Relaxed structures from a DFT study of the gas-phase ligand exchange Zn(CH3)2 + SiH3N(CH3)2 → Zn(N(CH3)2)(CH3) + SiH3CH3

They can include metastable forms and fragments. Learned potentials proposed many of the starting structures.

A free molecule (3 C, 9 H, 1 N and 1 Zn atoms, singlet), relaxed in ωB97X-D3(BJ):
14
pbc="F F F"
Zn 0.972 -0.167 0.461
C 2.693 -0.467 1.282
H 3.501 -0.403 0.535
H 2.901 0.277 2.068
H 2.744 -1.468 1.742
C -1.894 -0.375 0.238
H -2.602 0.449 0.469
H -1.728 -0.933 1.174
H -2.416 -1.059 -0.463
N -0.649 0.116 -0.308
C -0.839 0.851 -1.537
H -1.308 0.228 -2.328
H 0.121 1.216 -1.936
H -1.494 1.736 -1.397

The reactants' complex (4 C, 15 H, 1 N, 1 Si and 1 Zn atoms, singlet), relaxed in ωB97X-D3(BJ):
22
pbc="F F F"
Zn -0.038 -1.289 -0.75
C 1.188 -2.38 0.345
H 0.909 -2.391 1.413
H 1.182 -3.428 0.001
H 2.235 -2.033 0.292
C -1.325 -0.911 -2.192
H -1.547 -1.813 -2.785
H -0.946 -0.148 -2.895
H -2.29 -0.537 -1.804
C -1.076 0.545 1.395
H -2.021 0.268 0.899
H -0.781 -0.28 2.06
H -1.266 1.444 2.012
N -0.036 0.771 0.388
C -0.405 1.843 -0.544
H -0.529 2.813 -0.025
H 0.373 1.955 -1.314
H -1.347 1.592 -1.053
Si 1.594 0.944 1.014
H 1.812 -0.045 2.09
H 1.777 2.317 1.569
H 2.538 0.763 -0.116
